Relaxed structures: C2/m Ga4GeO8(20-1) on P63mc MgTe(11-20)

5 cells of Ga4GeO8(20-1) on 2 of MgTe(11-20), with [1-52] along [1-101]; the film is strained by +2.2% and −1.1% in the plane and −0.2% along its normal. The learned potential PET-MAD placed the film on the substrate, for up to three pairs of terminations. DFT then relaxed up to 6 Å on each side of the interface, with the rest of the substrate held and the rest of the film rigid, and the same atoms of each slab alone.

The interface (60 Ga, 15 Ge, 32 Mg, 120 O and 32 Te atoms), relaxed in r2SCAN+rVV10:
259
Lattice="7.4361 7.8884 0 -7.4361 7.8884 0 0 0 50.4" pbc="T T F"
Te 0.86 6.428 7.428
Te -2.862 9.36 7.425
Te 4.574 9.36 7.425
Te 0.86 14.316 7.428
Mg -0.322 0.872 8.146
Mg -4.037 7.025 8.148
Mg 3.399 7.025 8.148
Mg -0.322 8.76 8.146
Mg 0.056 5.284 9.809
Mg -3.665 10.497 9.811
Mg 3.771 10.497 9.811
Mg 0.056 13.173 9.809
Te 0.951 2.617 9.882
Te -2.765 5.275 9.879
Te 4.671 5.275 9.879
Te 0.951 10.505 9.882
Mg 0.02 1.315 12.158
Mg -3.698 6.574 12.158
Te 0.947 6.574 12.158
Mg 3.738 6.574 12.158
Te -2.771 9.203 12.158
Mg 0.02 9.203 12.158
Te 4.665 9.203 12.158
Te 0.947 14.462 12.158
Te 0.947 2.63 14.435
Te -2.772 5.259 14.435
Mg 0.02 5.259 14.435
Te 4.665 5.259 14.435
Mg -3.698 10.518 14.435
Te 0.947 10.518 14.435
Mg 3.738 10.518 14.435
Mg 0.02 13.147 14.435
Mg 0.02 1.315 16.713
Mg -3.698 6.574 16.713
Te 0.947 6.574 16.713
Mg 3.738 6.574 16.713
Te -2.771 9.203 16.713
Mg 0.02 9.203 16.713
Te 4.665 9.203 16.713
Te 0.947 14.462 16.713
Te -2.804 5.151 18.947
Mg 3.5 10.482 18.882
Mg 0.019 12.992 18.913
Te 4.645 5.195 18.965
Mg -0.025 5.301 18.966
Mg -3.651 10.469 18.993
Te 0.97 2.675 19.053
Te 0.787 10.38 19.141
Te 4.618 8.9 20.934
Mg -0.094 1.255 21.179
Te 0.939 6.786 21.168
Te -2.735 8.971 21.181
Te 0.918 14.462 21.155
Mg -3.745 6.355 21.262
Mg 3.713 6.254 21.362
Mg -0.366 8.82 22.707
Mg -0.254 5.225 22.981
Mg -4.169 10.039 23.227
Mg 3.982 10.114 23.245
Te -2.868 4.964 23.529
Mg -0.219 13.539 23.498
Te -2.91 12.645 23.584
Te 0.544 2.748 23.703
Te 1.205 11.019 23.756
O -1.326 8.161 24.396
O -4.381 8.371 24.413
O 4.463 8.498 24.434
O 1.486 7.835 24.454
O 0.003 15.332 24.475
Ga -2.873 7.944 25.32
Ga -5.906 7.985 25.338
Ga 3.002 7.946 25.383
Ga 5.949 7.998 25.364
Ga 0.081 7.994 25.543
O -5.862 6.418 26.427
O 0.027 6.352 26.442
Ga 1.523 10.898 26.402
O 3.038 6.408 26.467
O 5.931 6.441 26.467
O -2.915 6.469 26.474
O -2.907 9.512 26.537
O -1.433 1.591 26.558
Ga 0.059 2.936 26.589
O -5.881 9.434 26.603
O 0.002 9.504 26.645
O 3.025 9.498 26.57
Ga -4.404 10.819 26.837
Ga 4.497 10.846 26.824
O -1.441 4.138 26.857
O 1.555 4.133 26.868
Ga -1.452 10.849 26.854
O 0.008 12.074 26.864
O 3.025 12.052 26.874
O -2.938 12.032 26.977
Ge -4.422 5.924 27.552
Ge -1.436 5.907 27.57
Ge 1.534 5.903 27.568
Ge 4.497 5.945 27.59
Ge 0.039 13.818 27.557
O 1.519 7.653 28.213
O 0.041 15.538 28.244
O -4.413 7.648 28.282
O -1.414 7.659 28.261
O 4.488 7.685 28.28
Ga 2.985 8.85 28.538
O 0.046 2.349 28.622
Ga -5.912 8.803 28.551
Ga -2.916 8.777 28.562
Ga 5.997 8.82 28.552
Ga 0.071 8.855 28.571
O -2.921 5.406 28.705
O 0.049 5.384 28.718
O 3.001 5.418 28.74
O -4.412 10.237 28.688
O 1.533 10.234 28.658
O -1.458 10.257 28.707
O 4.519 10.267 28.677
O -1.443 13.324 28.737
O 1.524 13.296 28.706
Ga 0.045 3.844 29.748
Ga 1.532 11.745 29.734
Ga -2.931 3.903 29.783
Ga 3.019 3.89 29.779
Ga -1.441 11.805 29.785
O -5.905 8.611 30.48
O -2.93 8.611 30.48
O 0.044 8.611 30.48
O 3.019 8.611 30.48
O 5.993 8.611 30.48
O -1.442 3.823 30.804
O 1.532 3.823 30.804
O -2.93 11.711 30.804
O 0.045 11.711 30.804
O 3.019 11.711 30.804
Ga 0.044 0.666 31.525
Ga -4.417 8.555 31.525
Ga -1.443 8.555 31.525
Ga 1.532 8.555 31.525
Ga 4.506 8.555 31.525
O -4.417 6.973 32.512
O -1.442 6.973 32.512
O 1.532 6.973 32.512
O 4.507 6.973 32.512
O 0.045 14.862 32.512
O 0.04 2.159 32.645
O -4.422 10.048 32.645
O -1.447 10.048 32.645
O 1.527 10.048 32.645
O 4.502 10.048 32.645
Ga -1.447 3.564 32.73
Ga 1.528 3.564 32.73
Ga -2.934 11.452 32.73
Ga 0.04 11.452 32.73
Ga 3.015 11.452 32.73
O -2.935 4.742 33.039
O 0.04 4.742 33.039
O 3.014 4.742 33.039
O -1.448 12.63 33.039
O 1.527 12.63 33.039
Ge -5.904 6.491 33.668
Ge -2.93 6.491 33.668
Ge 0.045 6.491 33.668
Ge 3.019 6.491 33.668
Ge 5.994 6.491 33.668
O -5.902 8.238 34.306
O -2.927 8.238 34.306
O 0.047 8.238 34.306
O 3.021 8.238 34.306
O 5.996 8.238 34.306
Ga 0.047 1.528 34.611
Ga -4.415 9.416 34.611
Ga -1.44 9.416 34.611
Ga 1.534 9.416 34.611
Ga 4.508 9.416 34.611
O -1.44 2.936 34.695
O 1.534 2.936 34.695
O -2.928 10.824 34.695
O 0.047 10.824 34.695
O 3.021 10.824 34.695
O -4.417 6.009 34.825
O -1.442 6.009 34.825
O 1.532 6.009 34.825
O 4.507 6.009 34.825
O 0.045 13.897 34.825
Ga -1.443 4.43 35.815
Ga 1.532 4.43 35.815
Ga -2.93 12.318 35.815
Ga 0.045 12.318 35.815
Ga 3.019 12.318 35.815
O 0.044 1.27 36.537
O -4.417 9.159 36.537
O -1.443 9.159 36.537
O 1.532 9.159 36.537
O 4.506 9.159 36.537
O -2.93 4.371 36.86
O 0.045 4.371 36.86
O 3.019 4.371 36.86
O -1.442 12.259 36.86
O 1.532 12.259 36.86
Ga -5.904 9.116 37.572
Ga -2.93 9.116 37.572
Ga 0.045 9.116 37.572
Ga 3.019 9.116 37.572
Ga 5.994 9.116 37.572
O -1.443 2.764 38.655
O 1.531 2.763 38.655
O -5.906 7.654 38.701
O -2.931 7.654 38.701
O 0.043 7.654 38.701
O 3.018 7.654 38.701
O 5.992 7.654 38.701
O -2.93 10.652 38.655
O 0.044 10.652 38.655
O 3.018 10.652 38.655
Ga -2.932 4.24 38.802
Ga 0.043 4.24 38.802
Ga 3.017 4.24 38.802
Ga -1.445 12.129 38.802
Ga 1.53 12.129 38.802
O -4.419 5.387 39.077
O -1.444 5.387 39.077
O 1.53 5.387 39.077
O 4.505 5.387 39.077
O 0.043 13.275 39.077
Ge -4.42 7.101 39.867
Ge -1.445 7.101 39.867
Ge 1.529 7.101 39.867
Ge 4.504 7.101 39.867
Ge 0.042 14.989 39.867
Ga -1.446 2.207 40.518
Ga 1.529 2.207 40.518
Ga -2.933 10.096 40.518
Ga 0.042 10.096 40.518
Ga 3.016 10.096 40.518
O 0.042 0.987 40.59
O -4.42 8.875 40.59
O -1.446 8.875 40.59
O 1.529 8.875 40.59
O 4.503 8.875 40.59
O -2.933 3.514 40.752
O 0.041 3.514 40.752
O 3.016 3.514 40.752
O -1.446 11.403 40.752
O 1.528 11.403 40.752
O -5.907 6.595 40.935
O -2.933 6.595 40.935
O 0.042 6.595 40.935
O 3.016 6.595 40.935
O 5.991 6.595 40.935
Ga -2.932 5.019 42.062
Ga 0.042 5.019 42.062
Ga 3.017 5.019 42.062
Ga -1.445 12.908 42.062
Ga 1.53 12.908 42.062
O -4.42 4.872 42.964
O -1.446 4.872 42.964
O 1.529 4.872 42.964
O 4.503 4.872 42.964
O 0.042 12.76 42.964

The strained slab of C2/m Ga4GeO8(20-1) alone (60 Ga, 15 Ge and 120 O atoms), relaxed in r2SCAN+rVV10:
195
Lattice="7.4361 7.8884 0 -7.4361 7.8884 0 0 0 32" pbc="T T F"
O 0.038 0.238 6.717
O -4.423 8.126 6.717
O -1.449 8.126 6.717
O 1.526 8.126 6.717
O 4.5 8.126 6.717
Ga -5.91 7.968 7.616
Ga -2.936 7.968 7.616
Ga 0.038 7.968 7.616
Ga 3.013 7.968 7.616
Ga 5.987 7.968 7.616
O -5.911 6.391 8.741
O -2.937 6.392 8.741
O 0.038 6.392 8.742
O 3.012 6.392 8.742
O 5.987 6.391 8.741
O -1.448 1.578 8.927
O -5.91 9.467 8.928
O -2.936 9.467 8.928
O 0.039 9.467 8.928
O 3.013 9.467 8.928
O -1.448 4.104 9.101
O 1.526 4.104 9.102
O -2.936 11.992 9.101
O 0.039 11.992 9.101
O 3.014 11.993 9.101
Ga 0.039 2.886 9.155
Ga -4.423 10.774 9.155
Ga -1.448 10.774 9.155
Ga 1.526 10.775 9.155
Ga 4.501 10.774 9.156
Ge -4.424 5.882 9.806
Ge -1.45 5.882 9.806
Ge 1.525 5.882 9.806
Ge 4.5 5.882 9.806
Ge 0.038 13.771 9.806
O -4.423 7.596 10.598
O -1.449 7.596 10.598
O 1.526 7.596 10.598
O 4.5 7.596 10.598
O 0.038 15.484 10.598
Ga -5.91 8.741 10.869
Ga -2.936 8.741 10.869
Ga 0.038 8.741 10.869
Ga 3.013 8.741 10.869
Ga 5.987 8.741 10.869
O 0.039 2.33 11.021
O -2.937 5.333 10.974
O 0.038 5.333 10.973
O 3.013 5.333 10.974
O -4.423 10.218 11.021
O -1.448 10.219 11.021
O 1.526 10.218 11.02
O 4.5 10.218 11.021
O -1.449 13.222 10.974
O 1.525 13.221 10.974
Ga -2.935 3.873 12.098
Ga 0.039 3.873 12.098
Ga 3.014 3.873 12.098
Ga -1.448 11.762 12.098
Ga 1.527 11.761 12.098
O -5.91 8.607 12.81
O -2.936 8.607 12.81
O 0.039 8.607 12.81
O 3.013 8.607 12.81
O 5.988 8.607 12.81
O -1.448 3.819 13.133
O 1.526 3.819 13.133
O -2.935 11.707 13.133
O 0.039 11.707 13.133
O 3.014 11.707 13.133
Ga 0.039 0.662 13.855
Ga -4.423 8.551 13.855
Ga -1.448 8.551 13.855
Ga 1.526 8.551 13.855
Ga 4.5 8.551 13.855
O -4.422 6.969 14.842
O -1.448 6.969 14.842
O 1.527 6.969 14.842
O 4.501 6.969 14.842
O 0.04 14.857 14.842
O 0.034 2.155 14.975
O -4.427 10.043 14.975
O -1.453 10.043 14.975
O 1.522 10.043 14.975
O 4.496 10.043 14.975
Ga -1.452 3.56 15.06
Ga 1.522 3.56 15.06
Ga -2.94 11.448 15.06
Ga 0.035 11.448 15.06
Ga 3.009 11.448 15.06
O -2.94 4.737 15.368
O 0.034 4.737 15.368
O 3.008 4.737 15.368
O -1.453 12.626 15.368
O 1.521 12.626 15.368
Ge -5.91 6.487 15.998
Ge -2.935 6.487 15.998
Ge 0.039 6.487 15.998
Ge 3.014 6.487 15.998
Ge 5.988 6.487 15.998
O -5.908 8.234 16.635
O -2.933 8.234 16.635
O 0.041 8.234 16.635
O 3.016 8.234 16.635
O 5.99 8.234 16.635
Ga 0.041 1.524 16.941
Ga -4.42 9.412 16.941
Ga -1.446 9.412 16.941
Ga 1.528 9.412 16.941
Ga 4.503 9.412 16.941
O -1.446 2.932 17.024
O 1.529 2.932 17.024
O -2.933 10.82 17.024
O 0.041 10.82 17.024
O 3.016 10.82 17.024
O -4.422 6.005 17.155
O -1.448 6.005 17.155
O 1.527 6.005 17.155
O 4.501 6.005 17.155
O 0.039 13.893 17.155
Ga -1.448 4.425 18.145
Ga 1.526 4.426 18.145
Ga -2.935 12.314 18.145
Ga 0.039 12.314 18.145
Ga 3.014 12.314 18.145
O 0.039 1.266 18.866
O -4.423 9.155 18.866
O -1.448 9.155 18.866
O 1.526 9.155 18.866
O 4.5 9.155 18.866
O -2.935 4.367 19.19
O 0.039 4.367 19.19
O 3.014 4.367 19.19
O -1.448 12.255 19.19
O 1.526 12.255 19.19
Ga -5.91 9.111 19.902
Ga -2.935 9.111 19.902
Ga 0.039 9.111 19.902
Ga 3.013 9.111 19.902
Ga 5.988 9.111 19.902
O -1.449 2.759 20.984
O 1.526 2.759 20.984
O -5.911 7.65 21.03
O -2.937 7.65 21.03
O 0.038 7.65 21.03
O 3.012 7.65 21.03
O 5.987 7.65 21.03
O -2.936 10.648 20.984
O 0.038 10.648 20.984
O 3.013 10.648 20.984
Ga -2.937 4.236 21.132
Ga 0.037 4.236 21.132
Ga 3.011 4.236 21.132
Ga -1.45 12.124 21.132
Ga 1.524 12.124 21.132
O -4.424 5.383 21.407
O -1.45 5.383 21.407
O 1.525 5.383 21.407
O 4.499 5.383 21.407
O 0.038 13.271 21.407
Ge -4.425 7.097 22.197
Ge -1.451 7.097 22.197
Ge 1.524 7.097 22.197
Ge 4.498 7.097 22.197
Ge 0.036 14.985 22.197
Ga -1.451 2.203 22.848
Ga 1.523 2.203 22.848
Ga -2.938 10.092 22.848
Ga 0.036 10.092 22.848
Ga 3.01 10.092 22.848
O 0.036 0.983 22.919
O -4.426 8.871 22.919
O -1.451 8.871 22.919
O 1.523 8.871 22.919
O 4.498 8.871 22.919
O -2.939 3.51 23.081
O 0.036 3.51 23.081
O 3.01 3.51 23.081
O -1.452 11.399 23.081
O 1.523 11.398 23.081
O -5.913 6.591 23.264
O -2.938 6.591 23.264
O 0.036 6.591 23.264
O 3.011 6.591 23.264
O 5.985 6.591 23.264
Ga -2.938 5.015 24.392
Ga 0.037 5.015 24.392
Ga 3.011 5.015 24.392
Ga -1.451 12.903 24.392
Ga 1.524 12.903 24.392
O -4.426 4.867 25.294
O -1.451 4.867 25.294
O 1.523 4.867 25.294
O 4.498 4.867 25.294
O 0.036 12.756 25.294
